Relaxed point defects in MgMoO4 (C2/m)

Each is one defect in a periodic cell, named by the atoms that it adds and removes. Nearby atoms may have rearranged, and its site needn't be the most stable one. Unless it was free, the lattice is the bulk crystal's, which may come from another functional.

One interstitial Si atom (Mg16Mo16O64Si, charge +2, atomic moments summing to 1.8 μB), loosely relaxed in r2SCAN:
97
Lattice="-8.2762 0 -6.6548 2.0125 -9.2765 -6.7479 -2.0125 -9.2765 6.7479" pbc="T T T"
O -6.458 -10.683 -11.325
O -6.401 -7.829 -11.335
Mg -4.898 -9.267 -11
Mo -7.265 -6.946 -10.028
O -6.058 -12.637 -9.322
O -6.077 -5.955 -9.23
O -5.452 -9.215 -9.049
Mo -5.281 -9.29 -7.309
O -4.481 -13.912 -6.976
O 0.652 -9.27 -6.961
O -4.455 -4.664 -6.986
O -4.424 -10.738 -6.899
O -4.483 -7.838 -6.758
Mg -3.103 -12.253 -6.715
Mg -3.102 -6.33 -6.742
Mg -8.257 -16.858 -6.604
O -1.781 -10.738 -6.575
O -1.818 -7.845 -6.551
O -6.95 -15.307 -6.522
O -6.923 -12.436 -6.461
O -6.907 -9.35 -6.44
O -6.91 -3.086 -6.274
Mo -0.969 -9.285 -6.09
Mo -5.99 -4.506 -6.064
Mo -6.085 -13.891 -6.038
O -7.001 -6.157 -6.049
O -3.318 -15.317 -4.672
O -3.322 -12.455 -4.654
O -8.192 -7.805 -4.718
O -3.414 -3.288 -4.677
O -8.543 -10.718 -4.631
O -3.302 -6.073 -4.625
Si -7.012 -6.563 -4.384
O -5.907 -13.916 -4.293
Mg -1.842 -13.87 -4.316
Mg -6.965 -9.473 -4.288
O -0.807 -9.293 -4.345
Mg -1.762 -4.627 -4.307
O -5.995 -5.114 -4.209
O -5.346 -17.215 -4.081
O -0.244 -12.606 -4.126
O -0.222 -5.979 -4.113
O -5.253 -10.462 -4.004
O -5.757 -7.678 -4.043
O -5.367 -1.328 -4.049
Mo 0.988 -11.632 -3.387
Mo -4.133 -16.226 -3.34
Mo -4.098 -11.563 -3.296
Mo -4.178 -6.91 -3.337
Mo -4.118 -2.295 -3.343
Mo -9.284 -11.606 -3.23
O -7.914 -6.132 -3.037
O -3.079 -8.059 -2.717
O -2.816 -1.339 -2.694
O -2.892 -17.206 -2.62
O -8.03 -12.559 -2.491
O -2.841 -10.666 -2.506
Mg -6.481 -13.918 -2.378
O -2.396 -13.931 -2.367
O -7.583 -9.386 -2.359
Mg -1.333 -9.319 -2.421
O -2.364 -4.701 -2.371
Mg -6.513 -4.573 -2.291
O 0.172 -10.724 -2.063
O 0.143 -7.885 -2.092
O -4.984 -15.342 -2.014
O -4.969 -12.461 -2.001
O -4.847 -6.03 -1.963
O -4.957 -3.218 -2.042
Mo -2.184 -13.932 -0.621
Mo -7.323 -9.274 -0.617
Mo -2.148 -4.661 -0.628
O -1.39 -9.257 -0.268
O -6.486 -7.787 -0.29
O -1.344 -15.371 -0.16
O -1.33 -12.49 -0.181
O -6.381 -10.662 -0.153
O -1.306 -6.125 -0.195
O -1.243 -3.236 -0.231
Mg 0.011 -7.664 -0.121
Mg -0.014 -10.982 -0.031
Mg -0.027 -1.612 0.027
Mg -5.067 -12.194 0.055
Mg -5.153 -6.291 0.076
O -3.838 -7.866 0.194
O -3.788 -13.906 0.309
O -3.753 -4.628 0.282
O -8.886 -9.287 0.356
O -3.742 -10.691 0.585
Mo -2.899 -9.193 0.756
O -2.541 -8.842 2.507
O -2.375 -6.005 2.554
O -2.253 -12.592 2.737
Mo -1.333 -7.171 3.227
Mg -3.37 -9.248 4.428
O -1.857 -10.675 4.707
O -1.827 -7.839 4.825

One interstitial Si atom (Mg16Mo16O64Si, charge +4), loosely relaxed in r2SCAN:
97
Lattice="-8.2762 0 -6.6548 2.0125 -9.2765 -6.7479 -2.0125 -9.2765 6.7479" pbc="T T T"
O -6.37 -10.722 -11.333
O -6.444 -7.874 -11.347
Mg -4.929 -9.204 -10.991
Mo -7.246 -7.008 -9.995
O -6.084 -12.677 -9.323
O -6.062 -6.019 -9.201
O -5.477 -9.086 -9.035
Mo -5.283 -9.258 -7.301
O -4.586 -4.872 -7.08
O 0.671 -9.289 -7.024
O -4.464 -13.959 -6.935
O -4.471 -10.742 -6.936
O -1.791 -10.718 -6.753
Mg -3.133 -12.226 -6.667
Mg -8.231 -11 -6.696
O -4.442 -7.858 -6.682
Mg -3.059 -6.381 -6.735
Mg -8.215 -1.607 -6.636
O -7.001 -15.307 -6.537
O -6.884 -12.448 -6.389
O -6.917 -9.3 -6.439
O -1.755 -7.848 -6.438
O -6.677 -3.11 -6.313
Mo -0.944 -9.343 -6.115
Mo -6.086 -13.936 -6.012
O -6.919 -5.95 -5.98
Mo -5.723 -4.421 -5.831
O -4.199 -3.398 -4.964
O -8.231 -7.7 -4.799
O -3.214 -15.346 -4.617
O -3.336 -12.432 -4.641
O -8.553 -10.685 -4.649
O -3.308 -6.023 -4.591
O -0.779 -9.529 -4.381
Si -7.006 -6.524 -4.384
O -5.87 -14.023 -4.28
Mg -1.839 -13.824 -4.286
Mg -6.965 -9.449 -4.306
Mg -1.649 -4.739 -4.282
O -5.355 -17.167 -4.153
O -0.212 -12.626 -4.167
O -0.195 -6.034 -4.076
O -5.806 -7.672 -4.049
O -5.956 -5.142 -4.018
O -5.278 -10.46 -3.943
O -5.435 -1.229 -3.828
Mo -4.1 -16.288 -3.352
Mo 1.002 -11.643 -3.412
Mo -4.176 -6.96 -3.353
Mo -4.276 -2.386 -3.355
Mo -9.267 -11.626 -3.27
Mo -4.133 -11.586 -3.261
O -7.963 -6.169 -3.034
O -2.781 -1.583 -3.001
O -3.062 -8.144 -2.845
O -2.92 -17.39 -2.67
O -7.995 -12.567 -2.564
Mg -1.341 -9.402 -2.462
O -2.437 -4.389 -2.451
Mg -6.492 -13.987 -2.407
O -2.897 -10.71 -2.417
O -7.701 -9.165 -2.412
O -2.404 -13.821 -2.335
Mg -6.584 -4.596 -2.186
O 0.194 -10.76 -2.066
O 0.111 -7.955 -2.11
O -4.892 -15.403 -1.998
O -5.032 -12.51 -1.993
O -5.036 -3.221 -1.992
O -4.672 -6.11 -1.907
Mo -7.327 -9.153 -0.673
Mo -2.142 -4.558 -0.706
Mo -2.233 -13.861 -0.59
O -1.304 -6.061 -0.408
O -6.332 -10.533 -0.294
O -1.411 -9.266 -0.284
O -6.483 -7.68 -0.325
Mg -0.001 -7.604 -0.177
O -1.15 -3.223 -0.215
O -1.436 -15.329 -0.143
O -1.327 -12.463 -0.13
Mg -5.043 -12.063 -0.015
Mg -0.072 -16.819 0.108
Mg -5.083 -6.269 0.12
O -8.861 -9.243 0.334
O -3.803 -7.904 0.29
O -3.698 -4.571 0.285
O -3.861 -13.795 0.367
O -3.731 -10.693 0.742
Mo -2.836 -9.214 0.805
O -2.357 -8.786 2.563
O -2.228 -12.618 2.695
O -2.362 -6.031 2.695
Mo -1.306 -7.207 3.286
Mg -3.468 -9.451 4.392
O -1.838 -10.678 4.677
O -1.818 -7.623 4.868

One interstitial Si atom (Mg16Mo16O64Si, atomic moments summing to 3.6 μB), loosely relaxed in r2SCAN:
97
Lattice="-8.2762 0 -6.6548 2.0125 -9.2765 -6.7479 -2.0125 -9.2765 6.7479" pbc="T T T"
O -6.48 -10.712 -11.329
O -6.386 -7.85 -11.349
Mg -4.899 -9.313 -11.016
Mo -7.24 -6.957 -10.04
O -6.046 -12.641 -9.281
O -6.034 -5.961 -9.285
O -5.47 -9.343 -9.081
Mo -5.294 -9.319 -7.336
O 0.648 -9.276 -6.964
O -4.422 -4.607 -7.03
O -4.505 -13.884 -6.938
O -4.394 -10.726 -6.865
O -4.512 -7.836 -6.886
Mg -3.102 -12.263 -6.704
Mg -3.16 -6.307 -6.72
Mg -8.243 -16.865 -6.623
O -1.853 -7.879 -6.634
O -6.97 -15.278 -6.491
O -6.933 -12.402 -6.451
O -1.76 -10.765 -6.504
O -6.902 -9.37 -6.448
O -6.824 -2.947 -6.389
Mo -0.973 -9.271 -6.095
O -7.018 -6.182 -6.057
Mo -6.028 -4.468 -6.082
Mo -6.101 -13.858 -6.015
O -3.36 -15.315 -4.68
O -8.208 -7.82 -4.726
O -3.257 -6.132 -4.705
O -3.375 -3.281 -4.653
O -3.306 -12.46 -4.64
O -8.542 -10.707 -4.637
O -0.798 -9.184 -4.353
Si -6.986 -6.559 -4.397
O -5.918 -13.87 -4.27
Mg -1.842 -13.892 -4.316
Mg -6.949 -9.417 -4.281
Mg -1.808 -4.694 -4.314
O -6.029 -5.091 -4.207
O -5.381 -17.225 -4.056
O -0.235 -12.632 -4.082
O -5.774 -7.673 -4.067
O -0.216 -5.99 -4.094
O -5.29 -10.495 -4.036
O -5.339 -1.34 -4.032
Mo 0.999 -11.645 -3.361
Mo -4.147 -16.236 -3.342
Mo -4.096 -11.537 -3.31
Mo -4.125 -6.905 -3.295
Mo -4.104 -2.323 -3.317
O -7.939 -6.149 -3.058
O -2.89 -17.216 -2.649
O -2.853 -10.59 -2.559
O -2.832 -7.839 -2.552
O -2.824 -1.347 -2.645
O -8.034 -12.563 -2.545
O -2.384 -13.96 -2.367
Mg -1.354 -9.224 -2.414
O -2.389 -4.59 -2.367
Mg -6.475 -13.897 -2.333
O -7.57 -9.41 -2.345
Mg -6.491 -4.651 -2.287
O 0.149 -10.712 -2.077
O 0.235 -7.893 -2.069
O -4.963 -15.337 -2.018
O -4.928 -12.434 -1.999
O -4.967 -3.224 -2.017
O -4.987 -6.09 -1.907
Mo -2.173 -13.945 -0.621
Mo -7.329 -9.289 -0.601
Mo -2.168 -4.652 -0.628
O -1.373 -9.25 -0.268
O -1.302 -12.504 -0.2
O -6.545 -7.789 -0.231
O -1.324 -6.124 -0.25
O -1.249 -3.251 -0.171
O -1.351 -15.392 -0.14
O -6.338 -10.632 -0.122
Mg 0.01 -7.647 -0.106
Mg -0.037 -10.946 -0.036
Mg -0.019 -1.636 0.015
Mg -5.097 -12.234 0.07
Mg -5.167 -6.314 0.058
O -3.762 -13.902 0.297
O -3.866 -7.874 0.253
O -3.766 -4.626 0.299
O -8.902 -9.297 0.361
O -3.703 -10.749 0.558
Mo -2.91 -9.218 0.754
O -2.533 -8.889 2.523
O -2.427 -6.03 2.535
O -2.258 -12.615 2.703
Mo -1.345 -7.191 3.191
Mo -1.024 -11.614 3.396
Mg -3.353 -9.245 4.418
O -1.875 -10.699 4.692
O -1.848 -7.841 4.821

One interstitial Si atom (Mg16Mo16O64Si, charge -2, atomic moments summing to 1.8 μB), loosely relaxed in r2SCAN:
97
Lattice="-8.2762 0 -6.6548 2.0125 -9.2765 -6.7479 -2.0125 -9.2765 6.7479" pbc="T T T"
O -6.55 -10.74 -11.383
O -6.348 -7.873 -11.4
Mg -4.93 -9.366 -11.066
Mo -7.205 -6.954 -10.104
O -5.998 -5.907 -9.422
O -6.064 -12.624 -9.257
O -5.502 -9.517 -9.138
Mo -5.269 -9.387 -7.398
O -4.507 -7.865 -7.061
O 0.63 -9.252 -6.952
O -4.394 -4.535 -6.991
O -4.551 -13.81 -6.91
O -4.322 -10.747 -6.885
Mg -8.177 -16.857 -6.712
Mg -3.029 -12.295 -6.699
Mg -8.168 -7.625 -6.745
Mg -3.212 -6.306 -6.723
O -1.872 -7.863 -6.608
O -6.827 -9.432 -6.454
O -6.974 -15.227 -6.389
O -6.956 -12.335 -6.417
O -1.747 -10.74 -6.368
O -7.067 -3.09 -6.363
Mo -6.004 -4.43 -6.099
Mo -6.112 -13.78 -5.966
Mo -0.966 -9.227 -6.041
O -6.923 -6.188 -6.015
O -3.298 -6.069 -4.801
O -3.434 -15.332 -4.668
O -8.074 -7.893 -4.747
O -3.284 -12.494 -4.638
O -8.621 -10.663 -4.625
O -3.2 -3.189 -4.57
Mg -1.84 -13.932 -4.35
O -0.732 -9.084 -4.309
Si -6.912 -6.572 -4.342
Mg -1.826 -4.756 -4.317
O -5.886 -13.728 -4.221
Mg -6.827 -9.375 -4.241
O -0.207 -6.028 -4.169
O -6.068 -5.037 -4.19
O -0.243 -12.66 -4.058
O -5.38 -1.378 -4.105
O -5.431 -17.256 -3.985
O -5.224 -10.513 -4.038
O -5.669 -7.621 -3.96
Mo 0.983 -11.65 -3.364
Mo -4.206 -16.221 -3.308
Mo -4.043 -11.562 -3.3
Mo -4.121 -2.283 -3.318
Mo -3.97 -6.701 -3.146
O -8.022 -6.203 -3.117
O -2.918 -8.002 -2.656
O -2.758 -10.644 -2.596
O -2.958 -1.229 -2.561
O -2.954 -17.139 -2.547
O -8.008 -12.489 -2.515
O -2.646 -5.152 -2.474
O -2.398 -13.966 -2.394
Mg -1.328 -9.196 -2.383
Mg -6.476 -13.813 -2.291
O -7.49 -9.506 -2.325
Mg -6.553 -4.661 -2.294
O 0.135 -10.711 -2.087
O 0.34 -7.86 -2.073
O -5.02 -15.28 -2.01
O -4.942 -3.212 -2.017
O -4.875 -12.387 -1.937
O -5.153 -6.024 -1.868
Mo -2.15 -13.959 -0.65
Mo -2.201 -4.785 -0.684
Mo -7.305 -9.325 -0.585
O -1.484 -3.177 -0.527
O -1.286 -9.183 -0.306
O -1.335 -15.42 -0.19
O -1.258 -12.529 -0.238
O -6.577 -7.8 -0.202
O -1.311 -6.225 -0.203
Mg -0.077 -10.891 -0.024
O -6.286 -10.633 -0.048
Mg -0.149 -1.707 -0.04
Mg -4.951 -12.139 0.147
Mg -5.204 -6.287 0.057
O -3.715 -13.875 0.284
O -8.905 -9.359 0.329
O -3.858 -7.792 0.265
O -3.81 -4.667 0.341
O -3.495 -10.667 0.608
Mo -2.802 -9.045 0.803
O -2.448 -6.072 2.52
O -2.795 -8.866 2.653
O -2.248 -12.691 2.787
Mo -1.403 -7.335 2.982
Mo -1.045 -11.605 3.414
Mg -3.406 -9.191 4.482
O -1.905 -10.681 4.684
O -1.81 -7.878 4.745

One interstitial Si atom (Mg16Mo16O64Si, charge -1, atomic moments summing to 0.9 μB), loosely relaxed in r2SCAN:
97
Lattice="-8.2762 0 -6.6548 2.0125 -9.2765 -6.7479 -2.0125 -9.2765 6.7479" pbc="T T T"
O -6.542 -10.721 -11.362
O -6.35 -7.871 -11.4
Mg -4.919 -9.35 -11.052
Mo -7.211 -6.951 -10.11
O -6.012 -5.9 -9.426
O -6.056 -12.625 -9.274
O -5.489 -9.451 -9.123
Mo -5.272 -9.353 -7.382
O -4.528 -7.83 -7.003
O -4.395 -4.568 -6.983
O -4.53 -13.838 -6.921
O -4.323 -10.716 -6.882
O 0.637 -9.267 -6.944
Mg -8.186 -7.622 -6.757
Mg -8.18 -16.86 -6.71
Mg -3.067 -12.27 -6.698
Mg -3.183 -6.302 -6.73
O -1.885 -7.885 -6.612
O -6.848 -9.425 -6.464
O -6.974 -15.227 -6.406
O -6.948 -12.34 -6.434
O -1.728 -10.77 -6.381
O -7.044 -3.088 -6.299
Mo -5.993 -4.44 -6.073
Mo -6.108 -13.786 -5.979
Mo -0.97 -9.244 -6.047
O -6.966 -6.178 -6.014
O -8.097 -7.892 -4.756
O -3.273 -6.095 -4.76
O -3.397 -15.332 -4.665
O -3.278 -12.491 -4.643
O -8.632 -10.668 -4.631
O -3.205 -3.204 -4.583
Si -6.96 -6.58 -4.369
Mg -1.842 -13.922 -4.324
Mg -6.9 -9.436 -4.279
O -0.752 -9.09 -4.315
Mg -1.793 -4.732 -4.33
O -5.889 -13.743 -4.235
O -0.212 -6.034 -4.186
O -5.993 -5.132 -4.164
O -0.24 -12.658 -4.082
O -5.265 -10.534 -4.057
O -5.371 -1.378 -4.082
O -5.404 -17.256 -4.012
O -5.714 -7.674 -4.01
Mo 0.978 -11.649 -3.363
Mo -4.189 -16.229 -3.311
Mo -4.063 -11.555 -3.313
Mo -4.138 -6.739 -3.269
Mo -4.117 -2.301 -3.318
O -8.001 -6.202 -3.115
O -2.808 -10.594 -2.612
O -2.913 -7.865 -2.629
O -2.941 -1.272 -2.551
O -2.953 -17.156 -2.537
O -7.997 -12.485 -2.504
O -2.395 -13.962 -2.384
Mg -1.381 -9.143 -2.395
O -2.531 -4.973 -2.423
Mg -6.473 -13.829 -2.296
O -7.504 -9.51 -2.335
Mg -6.542 -4.668 -2.297
O 0.121 -10.705 -2.099
O 0.311 -7.839 -2.077
O -5.017 -15.294 -2.018
O -4.938 -3.238 -2.015
O -4.874 -12.395 -1.946
O -5.059 -6.053 -1.851
Mo -2.223 -4.748 -0.687
Mo -2.147 -13.963 -0.643
Mo -7.305 -9.328 -0.598
O -1.389 -3.247 -0.442
O -1.304 -9.162 -0.306
O -1.333 -15.426 -0.194
O -1.263 -12.532 -0.223
O -6.58 -7.8 -0.227
O -1.278 -6.106 -0.178
O -6.287 -10.634 -0.057
Mg -0.085 -10.895 -0.048
Mg -0.094 -1.679 -0.007
Mg -4.954 -12.147 0.134
Mg -5.216 -6.321 0.082
O -3.723 -13.897 0.289
O -8.895 -9.362 0.333
O -3.846 -7.795 0.261
O -3.778 -4.672 0.308
O -3.504 -10.678 0.599
Mo -2.813 -9.063 0.813
O -2.443 -6.063 2.519
O -2.82 -8.863 2.658
O -2.233 -12.699 2.793
Mo -1.418 -7.34 2.993
Mo -1.037 -11.611 3.421
Mg -3.405 -9.208 4.492
O -1.908 -10.706 4.699
O -1.807 -7.896 4.75

One interstitial Si atom (Mg16Mo16O64Si, charge +1, atomic moments summing to 0.9 μB), loosely relaxed in r2SCAN:
97
Lattice="-8.2762 0 -6.6548 2.0125 -9.2765 -6.7479 -2.0125 -9.2765 6.7479" pbc="T T T"
O -6.461 -10.705 -11.32
O -6.39 -7.837 -11.348
Mg -4.901 -9.289 -11.006
Mo -7.239 -6.953 -10.027
O -6.046 -12.64 -9.289
O -6.042 -5.965 -9.241
O -5.467 -9.259 -9.069
Mo -5.295 -9.303 -7.325
O -4.499 -13.893 -6.953
O 0.656 -9.286 -6.977
O -4.453 -4.652 -6.998
O -4.426 -10.739 -6.896
O -4.493 -7.845 -6.824
Mg -3.116 -12.258 -6.713
Mg -3.113 -6.344 -6.707
Mg -8.252 -16.866 -6.617
O -1.818 -7.88 -6.602
O -6.967 -15.292 -6.536
O -1.773 -10.765 -6.547
O -6.93 -12.415 -6.44
O -6.912 -9.343 -6.439
O -6.901 -3.06 -6.313
Mo -0.964 -9.297 -6.097
O -7.034 -6.141 -6.065
Mo -6.009 -4.499 -6.095
Mo -6.101 -13.88 -6.033
O -3.336 -15.318 -4.68
O -8.217 -7.782 -4.725
O -3.252 -6.129 -4.694
O -3.407 -3.289 -4.679
O -3.327 -12.449 -4.647
O -8.525 -10.701 -4.619
O -0.787 -9.266 -4.354
Si -6.999 -6.539 -4.4
O -5.918 -13.925 -4.289
Mg -1.854 -13.868 -4.325
Mg -6.937 -9.399 -4.274
Mg -1.805 -4.687 -4.316
O -6.04 -5.054 -4.244
O -5.361 -17.221 -4.065
O -0.241 -12.619 -4.084
O -5.787 -7.632 -4.081
O -0.204 -5.981 -4.089
O -5.248 -10.439 -4.004
O -5.359 -1.34 -4.045
Mo 0.999 -11.641 -3.36
Mo -4.137 -16.23 -3.341
Mo -4.096 -11.539 -3.295
Mo -4.112 -6.927 -3.295
Mo -4.112 -2.312 -3.337
Mo -9.289 -11.615 -3.248
O -7.937 -6.103 -3.07
O -2.821 -1.344 -2.68
O -2.885 -17.208 -2.639
O -2.844 -7.905 -2.583
O -8.037 -12.576 -2.51
O -2.833 -10.649 -2.513
Mg -6.467 -13.916 -2.368
O -2.386 -13.941 -2.373
Mg -1.346 -9.257 -2.424
O -2.381 -4.6 -2.369
O -7.567 -9.399 -2.34
Mg -6.478 -4.622 -2.287
O 0.173 -10.711 -2.058
O 0.205 -7.891 -2.076
O -4.969 -15.343 -2.006
O -4.968 -12.445 -2.005
O -4.963 -3.218 -2.033
O -4.965 -6.081 -1.928
Mo -2.173 -13.934 -0.627
Mo -7.325 -9.293 -0.598
Mo -2.17 -4.65 -0.629
O -1.349 -15.383 -0.158
O -1.308 -12.495 -0.194
O -1.384 -9.249 -0.249
O -6.534 -7.796 -0.233
O -1.339 -6.128 -0.239
O -1.247 -3.252 -0.174
O -6.368 -10.666 -0.123
Mg -0.002 -7.647 -0.116
Mg -0.015 -10.958 -0.021
Mg -5.169 -6.305 0.049
Mg -0.037 -1.624 0.027
Mg -5.073 -12.218 0.057
O -3.875 -7.899 0.227
O -3.774 -13.895 0.29
O -3.771 -4.617 0.293
O -8.903 -9.308 0.359
O -3.723 -10.723 0.553
Mo -2.908 -9.215 0.759
O -2.563 -8.887 2.512
O -2.396 -6.011 2.538
O -2.25 -12.603 2.703
Mo -1.325 -7.151 3.221
Mg -3.36 -9.257 4.416
O -1.865 -10.702 4.703
O -1.825 -7.846 4.81

One interstitial Si atom (Mg16Mo16O64Si, charge +3, atomic moments summing to 0.9 μB), loosely relaxed in r2SCAN:
97
Lattice="-8.2762 0 -6.6548 2.0125 -9.2765 -6.7479 -2.0125 -9.2765 6.7479" pbc="T T T"
O -6.445 -7.863 -11.363
O -6.403 -10.694 -11.315
Mg -4.929 -9.201 -10.991
Mo -7.249 -6.999 -10.007
O -6.099 -12.679 -9.328
O -6.067 -6.009 -9.223
O -5.481 -9.043 -9.037
Mo -5.28 -9.264 -7.308
O -4.5 -10.777 -6.988
O 0.655 -9.286 -7.014
O -4.47 -4.777 -7.036
O -4.471 -13.964 -6.938
Mg -3.13 -12.229 -6.694
Mg -8.226 -10.991 -6.686
O -1.838 -10.669 -6.733
O -4.402 -7.904 -6.659
Mg -3.103 -6.329 -6.724
Mg -8.229 -1.608 -6.625
O -6.99 -15.312 -6.546
O -6.878 -12.453 -6.372
O -6.906 -9.303 -6.437
O -1.748 -7.792 -6.432
O -6.755 -3.055 -6.223
Mo -0.962 -9.303 -6.113
Mo -6.082 -13.943 -5.995
O -6.905 -6.024 -6.004
Mo -5.765 -4.361 -5.788
O -4.072 -3.345 -4.931
O -8.241 -7.738 -4.788
O -3.341 -12.441 -4.663
O -3.223 -15.343 -4.629
O -8.532 -10.698 -4.644
O -3.303 -6.021 -4.568
O -0.786 -9.493 -4.378
Si -7.002 -6.536 -4.402
O -5.892 -14.043 -4.259
Mg -1.849 -13.831 -4.298
Mg -6.958 -9.456 -4.302
Mg -1.661 -4.717 -4.289
O -5.368 -17.154 -4.159
O -0.239 -12.615 -4.155
O -0.201 -6.024 -4.084
O -5.262 -10.455 -3.964
O -5.815 -7.695 -4.023
O -5.978 -5.18 -3.992
O -5.434 -1.209 -3.831
Mo -4.112 -16.277 -3.354
Mo 0.986 -11.637 -3.408
Mo -4.25 -2.356 -3.366
Mo -9.261 -11.622 -3.258
Mo -4.114 -11.579 -3.278
Mo -4.185 -6.96 -3.349
O -7.997 -6.191 -3.043
O -2.766 -1.542 -2.965
O -3.064 -8.148 -2.85
O -2.93 -17.37 -2.671
O -7.998 -12.564 -2.547
Mg -1.337 -9.375 -2.452
O -2.863 -10.711 -2.448
O -7.684 -9.219 -2.404
O -2.403 -4.39 -2.438
Mg -6.497 -13.987 -2.335
O -2.403 -13.826 -2.347
Mg -6.58 -4.576 -2.198
O 0.2 -10.743 -2.059
O 0.112 -7.934 -2.106
O -4.894 -15.404 -1.996
O -5.005 -12.501 -2.02
O -5.019 -3.23 -2.014
O -4.645 -6.118 -1.89
Mo -7.326 -9.181 -0.664
Mo -2.148 -4.557 -0.695
Mo -2.204 -13.873 -0.601
O -1.316 -6.06 -0.38
O -6.335 -10.552 -0.274
O -1.403 -9.273 -0.286
O -6.491 -7.694 -0.333
O -1.395 -15.343 -0.18
Mg 0.042 -7.554 -0.171
O -1.185 -3.208 -0.189
O -1.292 -12.476 -0.147
Mg -5.124 -12.187 -0.011
Mg -0.054 -16.835 0.078
Mg -5.087 -6.289 0.116
O -8.871 -9.244 0.333
O -3.826 -7.932 0.261
O -3.714 -4.569 0.285
O -3.8 -13.824 0.37
O -3.736 -10.735 0.669
Mo -2.858 -9.25 0.77
O -2.391 -8.825 2.528
O -2.218 -12.612 2.696
O -2.376 -6.049 2.669
Mo -1.309 -7.221 3.26
Mg -3.432 -9.399 4.385
O -1.839 -10.681 4.689
O -1.866 -7.717 4.821
